Relaxed surfaces of VMoW (P3m1)

Miller indices refer to the conventional cell with roughly a = 4.4 Å, c = 2.7 Å. A slab's termination, or an adsorbate's site, needn't be the most stable one. Unless it was free, the lattice is the bulk crystal's, which may come from another functional.

A (10-10) slab (4 Mo, 4 V and 4 W atoms), relaxed in r2SCAN with the first 4 atoms held:
12
Lattice="2.7052 0 0 0 4.3684 0 0 0 28.6115" pbc="T T F"
W 1.774 2.184 12.414
V 0 0 13.675
Mo 0.881 2.184 14.936
W 1.774 0 16.197
Mo 0.776 2.184 7.528
W 1.759 0 8.633
V 0.014 2.184 9.853
Mo 0.89 0 11.146
V 2.703 2.184 17.463
Mo 0.885 0 18.735
W 1.795 2.184 19.99
V 0.118 0 21.059

A (01-11) slab (7 Mo, 7 V and 7 W atoms), relaxed in r2SCAN with the first 9 atoms held:
21
Lattice="4.3684 0 0 -2.1842 4.6508 0 0 0 27.9671" pbc="T T F"
V 2.184 0.07 11.795
Mo 0 1.608 11.778
W 2.184 3.153 11.771
W 0 0.076 13.971
V 2.184 1.643 13.996
Mo 0 3.181 13.979
Mo 2.184 0.104 16.179
W 0 1.649 16.172
V 2.184 3.217 16.196
Mo 2.184 3.096 7.414
W 0 4.637 7.438
V 0 1.571 7.483
Mo 0 0.03 9.574
W 2.184 1.575 9.565
V 0 3.147 9.573
V 0 0.135 18.409
Mo 2.184 1.683 18.387
W 0 3.227 18.379
W 2.184 0.157 20.509
V 0 1.702 20.508
Mo 2.184 3.273 20.543

A (11-20) slab (7 Mo, 7 V and 7 W atoms), relaxed in r2SCAN:
21
Lattice="2.7052 0 0 0 7.5663 0 0 0 27.8452" pbc="T T F"
V 0.01 0.007 7.433
W 1.769 2.514 7.439
Mo 0.873 5.046 7.424
V 2.695 3.783 9.532
W 1.778 6.302 9.55
Mo 0.886 1.262 9.554
V 0.002 -0.001 11.739
W 1.774 2.525 11.74
Mo 0.881 5.043 11.738
Mo 0.883 1.263 13.923
V 0.001 3.785 13.923
W 1.774 6.305 13.923
V 0.002 -0.001 16.106
W 1.774 2.525 16.105
Mo 0.881 5.043 16.107
Mo 0.886 1.262 18.291
V 2.695 3.783 18.313
W 1.778 6.302 18.295
V 0.01 0.007 20.412
W 1.769 2.514 20.406
Mo 0.873 5.046 20.421

A (0001) slab (6 Mo, 6 V and 6 W atoms), relaxed in r2SCAN with the first 8 atoms held:
18
Lattice="4.3684 0 0 -2.1842 3.7831 0 0 0 30.0904" pbc="T T F"
V 0 0 11.9
Mo 0 2.522 12.78
W 2.184 1.261 13.673
V 0 0 14.605
Mo 0 2.522 15.486
W 2.184 1.261 16.379
V 0 0 17.31
Mo 0 2.522 18.191
Mo 0 2.522 7.557
W 2.184 1.261 8.331
V 0 0 9.143
Mo 0 2.522 10.046
W 2.184 1.261 10.958
W 2.184 1.261 19.096
V 0 0 20.021
Mo 0 2.522 20.961
W 2.184 1.261 21.683
V 0 0 22.434

A (21-30) slab (10 Mo, 10 V and 10 W atoms), relaxed in r2SCAN with the first 12 atoms held:
30
Lattice="2.7052 0 0 0 11.5577 0 0 0 28.5623" pbc="T T F"
Mo 0.881 9.907 11.66
W 1.774 7.43 12.136
V 0 4.953 12.613
Mo 0.881 2.477 13.09
W 1.774 0 13.566
V 0 9.081 14.043
Mo 0.881 6.604 14.519
W 1.774 4.128 14.996
V 0 1.651 15.473
Mo 0.881 10.732 15.949
W 1.774 8.255 16.426
V 0 5.779 16.903
Mo 0.786 8.965 7.552
W 1.733 6.532 7.927
V 0.004 4.119 8.376
Mo 0.842 1.667 8.835
W 1.778 10.754 9.264
V 2.703 8.255 9.731
Mo 0.886 5.765 10.234
W 1.772 3.29 10.704
V 2.7 0.822 11.154
Mo 0.885 3.306 17.398
W 1.78 0.833 17.861
V 2.691 9.923 18.348
Mo 0.884 7.428 18.799
W 1.766 4.926 19.312
V 0.035 2.463 19.733
Mo 0.889 0.027 20.191
W 1.814 9.119 20.622
V 0.077 6.717 20.987

A (10-11) slab (7 Mo, 7 V and 7 W atoms), relaxed in r2SCAN with the first 9 atoms held:
21
Lattice="4.3684 0 0 2.1842 4.6508 0 0 0 29.4028" pbc="T T F"
Mo 2.184 2.634 11.771
V 2.184 0.07 12.522
W 4.368 2.127 13.231
Mo 2.184 4.207 13.971
V 2.184 1.643 14.722
W 4.368 3.701 15.431
Mo 4.368 1.13 16.172
V 2.184 3.217 16.923
W 2.184 0.623 17.632
Mo 4.368 4.095 7.525
V 4.368 1.777 8.239
W 2.184 3.653 8.822
Mo 2.184 1.054 9.527
V 4.368 3.138 10.335
W 4.368 0.556 11.025
Mo 4.368 2.707 18.373
V 4.368 0.154 19.113
W 2.184 2.207 19.875
Mo 4.368 4.257 20.596
V 4.368 1.544 21.22
W 2.184 3.795 21.865

A (12-31) slab (10 Mo, 10 V and 10 W atoms), relaxed in r2SCAN with the first 12 atoms held:
30
Lattice="5.1382 0 0 -0.9916 6.8827 0 0 0 26.1313" pbc="T T F"
W 2.78 0.409 11.162
V 4.147 2.724 11.176
Mo 0.402 5.003 11.167
Mo 5.107 0.042 12.431
W 1.356 2.33 12.427
V 2.722 4.645 12.441
Mo 3.683 1.963 13.695
W -0.068 4.251 13.691
V 1.298 6.567 13.705
V 0.865 1.605 14.969
Mo 2.259 3.885 14.959
W 3.645 6.173 14.955
W 0.876 1.436 7.547
Mo 3.645 6.042 7.511
V 2.213 3.786 7.574
Mo 3.235 1.147 8.614
W 4.635 3.443 8.62
V 0.852 5.758 8.636
V 0.447 0.801 9.863
Mo 1.826 3.093 9.896
W 3.212 5.382 9.889
W 3.204 1.207 16.233
Mo 0.839 5.795 16.227
V 4.579 3.517 16.282
Mo 0.397 0.852 17.512
W 1.807 3.143 17.501
V 3.176 5.449 17.506
V 2.769 0.51 18.581
Mo 4.169 2.879 18.591
W 0.437 5.147 18.591

A (01-12) slab (10 Mo, 10 V and 10 W atoms), relaxed in r2SCAN with the first 12 atoms held:
30
Lattice="4.3684 0 0 0 8.0353 0 0 0 27.0716" pbc="T T F"
Mo 0 6.868 11.191
W 2.184 0.32 11.607
V 0 1.821 12.06
Mo 2.184 3.305 12.465
W 0 4.794 12.881
V 2.184 6.295 13.333
Mo 0 7.778 13.738
W 2.184 1.231 14.155
V 0 2.732 14.607
Mo 2.184 4.216 15.012
W 0 5.704 15.428
V 2.184 7.205 15.881
Mo 2.184 1.59 7.58
W 0 3.017 7.905
V 2.184 4.5 8.347
Mo 0 5.97 8.67
W 2.184 7.434 9.081
V 0 0.886 9.447
Mo 2.184 2.384 9.917
W 0 3.886 10.332
V 2.184 5.397 10.759
Mo 0 0.642 16.294
W 2.184 2.136 16.706
V 0 3.643 17.167
Mo 2.184 5.157 17.625
W 0 6.631 17.938
V 2.184 0.038 18.364
Mo 0 1.532 18.78
W 2.184 2.957 19.123
V 0 4.422 19.397

A (02-21) slab (10 Mo, 10 V and 10 W atoms), relaxed in r2SCAN with the first 12 atoms held:
30
Lattice="4.3684 0 0 -2.1842 6.6019 0 0 0 29.7132" pbc="T T F"
V 2.184 0.049 12.021
W 2.184 5.165 12.52
Mo 0 3.711 13.042
V 2.184 2.266 13.571
W 0 0.78 14.07
Mo 0 5.928 14.592
V 2.184 4.483 15.121
W 0 2.997 15.621
Mo 2.184 1.543 16.142
V 0 0.098 16.671
W 0 5.214 17.171
Mo 2.184 3.76 17.693
V 2.184 6.572 7.636
W 0 5.059 8.013
Mo 2.184 3.64 8.428
V 0 2.229 8.972
W 2.184 0.749 9.367
Mo 2.184 5.887 9.939
V 0 4.433 10.432
W 2.184 2.95 10.96
Mo 0 1.501 11.496
V 0 2.306 18.239
W 2.184 0.83 18.732
Mo 2.184 5.969 19.243
V 0 4.518 19.798
W 2.184 3.031 20.324
Mo 0 1.593 20.773
V 2.184 0.123 21.24
W 2.184 5.316 21.691
Mo 0 3.919 22.118

A (10-12) slab (10 Mo, 10 V and 10 W atoms), relaxed in r2SCAN with the first 12 atoms held:
30
Lattice="4.3684 0 0 0 8.0353 0 0 0 26.2307" pbc="T T F"
Mo 2.184 0.931 11.199
W 2.184 3.606 11.191
V 2.184 6.295 11.219
W 0 0.044 12.465
V 0 2.732 12.493
Mo 0 5.404 12.473
Mo 2.184 1.841 13.746
W 2.184 4.517 13.738
V 2.184 7.205 13.766
W 0 0.955 15.012
V 0 3.643 15.04
Mo 0 6.314 15.02
Mo 0 3.711 7.519
W 0 6.348 7.528
V 0 1.021 7.626
Mo 2.184 0.021 8.637
W 2.184 2.717 8.617
V 2.184 5.416 8.663
V 0 1.811 9.913
Mo 0 4.484 9.908
W 0 7.161 9.911
V 2.184 0.092 16.344
Mo 2.184 2.761 16.306
W 2.184 5.432 16.297
W 0 1.866 17.568
V 0 4.517 17.591
Mo 0 7.211 17.603
V 2.184 0.888 18.645
Mo 2.184 3.569 18.696
W 2.184 6.228 18.678

A (11-21) slab (9 Mo, 9 V and 9 W atoms), relaxed in r2SCAN with the first 11 atoms held:
27
Lattice="5.1382 0 0 -0.4327 5.1199 0 0 0 29.4814" pbc="T T F"
V 4.273 4.649 11.915
Mo 1.455 3.447 12.468
W 3.782 2.252 13.029
V 0.992 1.079 13.614
Mo 2.88 4.997 14.168
W 0.068 3.802 14.729
V 2.416 2.629 15.314
Mo 4.737 1.427 15.867
W 1.925 0.231 16.428
V 3.84 4.178 17.013
Mo 1.023 2.976 17.566
Mo 1.857 3.803 7.529
W 4.133 2.744 8.06
V 1.422 1.644 8.538
Mo 3.73 0.359 9.032
W 0.513 4.276 9.613
V 2.868 3.095 10.212
Mo 0.04 1.899 10.771
W 2.364 0.703 11.326
W 3.356 1.789 18.13
V 0.553 0.612 18.728
Mo 2.446 4.537 19.253
W 4.776 3.342 19.855
V 2.022 2.163 20.434
Mo 4.342 0.935 20.977
W 1.116 4.9 21.404
V 3.423 3.795 21.911

A (21-31) slab (10 Mo, 10 V and 10 W atoms), relaxed in r2SCAN with the first 12 atoms held:
30
Lattice="5.1382 0 0 0.9916 6.8827 0 0 0 26.9561" pbc="T T F"
Mo 1.455 4.736 11.162
V 4.705 0.803 11.594
W 3.782 3.716 12.001
Mo 2.88 6.657 12.427
V 0.992 2.724 12.858
W 5.207 5.637 13.265
Mo 3.312 1.696 13.691
V 2.416 4.645 14.122
W 0.501 0.676 14.529
Mo 4.737 3.617 14.955
V 3.84 6.567 15.386
W 1.925 2.597 15.794
Mo 3.296 5.818 7.533
V 1.565 2.002 7.971
W 5.537 4.857 8.304
Mo 3.67 0.891 8.62
V 2.834 3.869 9.052
W 1.917 6.751 9.442
Mo 5.187 2.803 9.863
V 4.271 5.759 10.314
W 2.379 1.792 10.742
Mo 1.003 5.537 16.208
V 4.268 1.6 16.657
W 3.332 4.535 17.103
Mo 1.458 0.584 17.512
V 0.566 3.505 17.924
W 4.835 6.436 18.315
Mo 2.987 2.472 18.676
V 1.856 5.401 19.027
W 5.225 1.5 19.398
